Relaxed surfaces of PTe23Mg2Sn10In12 (Imm2)

Miller indices refer to the conventional cell with roughly a = 8.8 Å, b = 12.4 Å, c = 26.4 Å. A slab's termination, or an adsorbate's site, needn't be the most stable one. Unless it was free, the lattice is the bulk crystal's, which may come from another functional.

A (103) slab with CO added as an adsorbate (1 C, 24 In, 4 Mg, 1 O, 2 P, 20 Sn and 46 Te atoms), relaxed in r2SCAN with the first 49 atoms held:
98
Lattice="12.4425 0 0 -6.2212 18.7761 0 0 0 24.0704" pbc="T T F"
Te 6.221 15.702 6.047
Te 3.083 6.288 6.209
Te 9.36 6.288 6.209
Te -3.138 12.61 6.167
Te 3.138 12.61 6.167
Te 0 15.896 6.194
Te 3.279 0.005 6.257
Te 9.164 0.005 6.257
Te 0 3.075 6.278
Te 0 9.435 6.276
Te 6.221 9.45 6.281
In -3.103 15.664 6.349
In 3.103 15.664 6.349
Sn 3.131 3.084 6.419
Sn 9.312 3.084 6.419
In 0 6.239 6.42
Sn 6.221 6.27 6.445
Sn 3.11 9.379 6.394
Sn 9.332 9.379 6.394
Sn 0 12.541 6.394
In 6.221 12.615 6.368
In 6.221 18.76 6.391
Te 6.221 2.974 6.466
Mg 6.221 0.028 6.749
Te 6.221 12.573 9.325
Te -3.131 15.649 9.341
Te 3.131 15.649 9.341
In 6.221 15.697 9.329
Sn 0 15.978 9.342
Te 0 0.016 9.364
Sn 3.336 0.025 9.356
P 6.221 0.003 9.377
Sn 9.106 0.025 9.356
Mg 6.221 2.762 9.373
In 0 3.111 9.367
Te 3.27 3.156 9.379
Te 9.173 3.156 9.379
Te 0 6.25 9.389
In 3.129 6.276 9.364
Te 6.221 6.252 9.387
In 9.313 6.276 9.364
Sn 6.221 9.326 9.378
Te -3.09 9.397 9.37
In 0 9.442 9.371
Te 3.09 9.397 9.37
In -3.085 12.523 9.375
Te 0 12.506 9.392
In 3.085 12.523 9.375
Sn 6.221 0.034 12.179
Te 6.238 3.277 12.412
Te 3.063 12.57 12.54
In 0.016 0.132 12.618
Te 3.09 0.066 12.613
Te 9.362 0.068 12.551
Te 0.007 3.202 12.572
Te 9.248 6.255 12.618
Te -0.036 9.428 12.553
Te -3.132 12.542 12.556
Te -0.01 15.706 12.556
In 3.102 3.172 12.749
In 0.028 6.337 12.682
Te 3.303 6.286 12.694
Te 6.19 9.187 12.718
Sn 6.195 12.569 12.745
Sn 3.094 15.688 12.717
Te 6.215 15.688 12.667
In 9.364 3.167 12.753
Mg 6.266 6.248 12.752
Sn 3.084 9.422 12.822
Sn 9.272 9.413 12.827
In -0.037 12.547 12.753
Sn -3.11 15.708 12.765
Sn 6.191 3 15.418
P 6.699 5.691 15.361
In 9.253 0.036 15.509
In 0.002 9.518 15.548
Mg 6.238 9.672 15.537
In 3.054 12.603 15.527
In -0.012 15.695 15.539
In -0.005 3.298 15.624
Sn 3.206 6.309 15.617
Sn 9.367 6.347 15.566
In -3.154 12.573 15.563
Sn 6.217 15.83 15.632
Te 12.34 0.042 15.737
In 3.187 0.053 15.67
Te 9.322 3.078 15.818
Te 9.168 9.446 15.832
Te 3.024 9.59 15.793
Te 6.148 12.465 15.835
Te -3.07 15.636 15.83
Te 3.07 15.662 15.819
Te 3.168 3.28 15.878
Te 0.033 6.487 15.869
Te -0.055 12.587 15.908
C 5.565 6.849 15.968
Te 0.075 18.613 16.005
O 5.756 7.988 16.433

A (103) slab with CO added as an adsorbate (1 C, 24 In, 4 Mg, 1 O, 2 P, 20 Sn and 46 Te atoms), relaxed in r2SCAN with the first 49 atoms held:
98
Lattice="12.4425 0 0 -6.2212 18.7761 0 0 0 24.0704" pbc="T T F"
Te 6.221 15.702 6.047
Te 3.083 6.288 6.209
Te 9.36 6.288 6.209
Te -3.138 12.61 6.167
Te 3.138 12.61 6.167
Te 0 15.896 6.194
Te 3.279 0.005 6.257
Te 9.164 0.005 6.257
Te 0 3.075 6.278
Te 0 9.435 6.276
Te 6.221 9.45 6.281
In -3.103 15.664 6.349
In 3.103 15.664 6.349
Sn 3.131 3.084 6.419
Sn 9.312 3.084 6.419
In 0 6.239 6.42
Sn 6.221 6.27 6.445
Sn 3.11 9.379 6.394
Sn 9.332 9.379 6.394
Sn 0 12.541 6.394
In 6.221 12.615 6.368
In 6.221 18.76 6.391
Te 6.221 2.974 6.466
Mg 6.221 0.028 6.749
Te 6.221 12.573 9.325
Te -3.131 15.649 9.341
Te 3.131 15.649 9.341
In 6.221 15.697 9.329
Sn 0 15.978 9.342
Te 0 0.016 9.364
Sn 3.336 0.025 9.356
P 6.221 0.003 9.377
Sn 9.106 0.025 9.356
Mg 6.221 2.762 9.373
In 0 3.111 9.367
Te 3.27 3.156 9.379
Te 9.173 3.156 9.379
Te 0 6.25 9.389
In 3.129 6.276 9.364
Te 6.221 6.252 9.387
In 9.313 6.276 9.364
Sn 6.221 9.326 9.378
Te -3.09 9.397 9.37
In 0 9.442 9.371
Te 3.09 9.397 9.37
In -3.085 12.523 9.375
Te 0 12.506 9.392
In 3.085 12.523 9.375
Sn 6.221 0.034 12.179
Te 6.226 3.31 12.497
Te -3.104 12.561 12.547
Te 3.088 12.562 12.539
Te -0.005 15.71 12.538
In 0.002 0.118 12.593
Te 3.084 0.068 12.57
Te 9.359 0.06 12.57
Te 0.008 3.189 12.56
In 0.011 6.323 12.639
Mg 6.226 6.313 12.628
Te 0.002 9.413 12.595
Te 6.217 15.7 12.648
Te 3.267 6.263 12.684
Te 9.21 6.26 12.652
Te 6.224 9.225 12.701
Sn 6.212 12.588 12.726
Sn -3.101 15.691 12.734
Sn 3.092 15.69 12.729
In 9.345 3.149 12.765
In 3.107 3.161 12.768
Sn 3.103 9.406 12.823
Sn 9.309 9.402 12.834
In -0.011 12.522 12.763
P 6.453 5.835 15.369
Sn 6.197 2.79 15.511
Mg 6.191 9.771 15.531
In -3.112 12.555 15.543
In 3.074 12.572 15.525
In -0.009 15.635 15.52
In 3.139 0.013 15.569
In 9.285 0.01 15.57
In 0 3.221 15.583
Sn 9.36 6.248 15.59
Sn 3.036 6.275 15.63
Sn 6.218 15.829 15.617
Te -0.004 0.033 15.737
In -0.011 9.45 15.663
Te 3.135 3.114 15.848
Te 9.353 3.108 15.84
Te 3.217 9.544 15.788
Te 9.173 9.497 15.802
Te 6.196 12.541 15.822
Te -3.08 15.66 15.823
Te 3.059 15.653 15.825
Te 0.081 6.32 15.854
Te -0.015 12.608 15.908
Te -0.012 18.697 15.969
C 6.262 7.181 16.242
O 6.133 8.181 16.892

A (103) slab with CO added as an adsorbate (1 C, 24 In, 4 Mg, 1 O, 2 P, 20 Sn and 46 Te atoms), relaxed in r2SCAN with the first 49 atoms held:
98
Lattice="12.4425 0 0 -6.2212 18.7761 0 0 0 24.0704" pbc="T T F"
Te 6.221 15.702 6.047
Te 3.083 6.288 6.209
Te 9.36 6.288 6.209
Te -3.138 12.61 6.167
Te 3.138 12.61 6.167
Te 0 15.896 6.194
Te 3.279 0.005 6.257
Te 9.164 0.005 6.257
Te 0 3.075 6.278
Te 0 9.435 6.276
Te 6.221 9.45 6.281
In -3.103 15.664 6.349
In 3.103 15.664 6.349
Sn 3.131 3.084 6.419
Sn 9.312 3.084 6.419
In 0 6.239 6.42
Sn 6.221 6.27 6.445
Sn 3.11 9.379 6.394
Sn 9.332 9.379 6.394
Sn 0 12.541 6.394
In 6.221 12.615 6.368
In 6.221 18.76 6.391
Te 6.221 2.974 6.466
Mg 6.221 0.028 6.749
Te 6.221 12.573 9.325
Te -3.131 15.649 9.341
Te 3.131 15.649 9.341
In 6.221 15.697 9.329
Sn 0 15.978 9.342
Te 0 0.016 9.364
Sn 3.336 0.025 9.356
P 6.221 0.003 9.377
Sn 9.106 0.025 9.356
Mg 6.221 2.762 9.373
In 0 3.111 9.367
Te 3.27 3.156 9.379
Te 9.173 3.156 9.379
Te 0 6.25 9.389
In 3.129 6.276 9.364
Te 6.221 6.252 9.387
In 9.313 6.276 9.364
Sn 6.221 9.326 9.378
Te -3.09 9.397 9.37
In 0 9.442 9.371
Te 3.09 9.397 9.37
In -3.085 12.523 9.375
Te 0 12.506 9.392
In 3.085 12.523 9.375
Sn 6.221 0.034 12.179
Mg 6.202 6.27 12.378
Te -0.004 3.178 12.547
Te 6.221 3.312 12.513
Te 0.006 15.708 12.544
In -0.004 0.099 12.594
Te 3.078 0.07 12.558
Te 9.36 0.073 12.562
Te 6.238 9.208 12.588
Te 0.017 9.416 12.626
Te -3.076 12.563 12.565
Te 3.098 12.56 12.564
In -0.01 6.32 12.674
Te 3.276 6.264 12.7
Te 9.146 6.272 12.727
Sn -3.089 15.693 12.737
Sn 3.1 15.687 12.743
Te 6.227 15.674 12.655
In 3.097 3.161 12.794
In 9.339 3.164 12.808
In 0.011 12.521 12.811
Sn 6.23 12.557 12.752
Sn -3.1 9.406 12.855
Sn 3.134 9.389 12.864
Mg 6.245 9.492 15.436
In 3.148 0.041 15.544
Sn 6.212 2.968 15.54
In 0.008 15.709 15.542
In 9.284 0.046 15.553
In -0.005 3.208 15.564
P 6.387 6.76 15.564
In -3.088 12.592 15.569
In 3.116 12.556 15.564
Sn 6.223 15.787 15.62
Sn 3.039 6.308 15.656
Sn 9.274 6.359 15.669
In 0.017 9.445 15.743
Te 6.216 18.759 15.717
Te 0.067 6.271 15.845
Te 9.176 9.486 15.846
Te 6.231 12.384 15.801
Te -3.064 15.708 15.834
Te 3.076 15.689 15.831
Te 6.214 0.073 15.889
Te 3.088 3.081 15.866
Te 9.35 3.103 15.873
Te 3.332 9.451 15.853
Te 0.019 12.654 15.919
C 6.181 6.421 17.171
O 6.038 6.182 18.299

A (103) slab (24 In, 4 Mg, 2 P, 20 Sn and 46 Te atoms), relaxed in r2SCAN with the first 49 atoms held:
96
Lattice="12.4425 0 0 -6.2212 18.7761 0 0 0 24.0704" pbc="T T F"
Te 6.221 15.702 6.047
Te 3.083 6.288 6.209
Te 9.36 6.288 6.209
Te -3.138 12.61 6.167
Te 3.138 12.61 6.167
Te 0 15.896 6.194
Te 3.279 0.005 6.257
Te 9.164 0.005 6.257
Te 0 3.075 6.278
Te 0 9.435 6.276
Te 6.221 9.45 6.281
In -3.103 15.664 6.349
In 3.103 15.664 6.349
Sn 3.131 3.084 6.419
Sn 9.312 3.084 6.419
In 0 6.239 6.42
Sn 6.221 6.27 6.445
Sn 3.11 9.379 6.394
Sn 9.332 9.379 6.394
Sn 0 12.541 6.394
In 6.221 12.615 6.368
In 6.221 18.76 6.391
Te 6.221 2.974 6.466
Mg 6.221 0.028 6.749
Te 6.221 12.573 9.325
Te -3.131 15.649 9.341
Te 3.131 15.649 9.341
In 6.221 15.697 9.329
Sn 0 15.978 9.342
Te 0 0.016 9.364
Sn 3.336 0.025 9.356
P 6.221 0.003 9.377
Sn 9.106 0.025 9.356
Mg 6.221 2.762 9.373
In 0 3.111 9.367
Te 3.27 3.156 9.379
Te 9.173 3.156 9.379
Te 0 6.25 9.389
In 3.129 6.276 9.364
Te 6.221 6.252 9.387
In 9.313 6.276 9.364
Sn 6.221 9.326 9.378
Te -3.09 9.397 9.37
In 0 9.442 9.371
Te 3.09 9.397 9.37
In -3.085 12.523 9.375
Te 0 12.506 9.392
In 3.085 12.523 9.375
Sn 6.221 0.034 12.179
Te 9.368 0.045 12.544
Te 0.009 3.194 12.504
Te 6.233 3.287 12.457
Te 0.007 15.659 12.542
Te 3.088 0.05 12.554
Te 9.229 6.255 12.615
Te 6.226 9.251 12.569
Te -3.085 12.519 12.573
Te 3.093 12.524 12.566
Te 6.229 15.702 12.641
In 0.008 0.093 12.653
In 3.119 3.15 12.748
In 9.338 3.152 12.745
In -0.007 6.311 12.737
Te 3.249 6.259 12.666
Te 0.008 9.372 12.684
Sn -3.098 15.666 12.733
Sn 3.111 15.666 12.715
In 0.001 12.483 12.829
Sn 6.225 12.512 12.753
Mg 6.234 6.244 12.904
Sn 3.12 9.372 12.874
Sn 9.296 9.364 12.883
In -0.015 3.185 15.445
Mg 6.175 8.738 15.38
In 3.221 0.022 15.537
In 9.237 0.03 15.503
Sn 6.208 3.529 15.505
P 6.295 6.144 15.482
In 0.015 15.73 15.488
Sn 3.13 6.246 15.633
Sn 8.922 6.23 15.584
In -3.125 12.561 15.58
In 3.119 12.566 15.561
Sn 6.23 15.629 15.609
Te -0.02 0.176 15.753
Te 3.077 3.103 15.836
Te 9.397 3.064 15.848
Te 0.114 6.181 15.796
In -0.022 9.378 15.83
Te 6.207 12.616 15.787
Te -3.049 15.684 15.825
Te 3.07 15.7 15.82
Te 8.961 9.401 15.869
Te 3.419 9.453 15.87
Te 0.014 12.697 15.938
Te 0.028 18.591 15.965
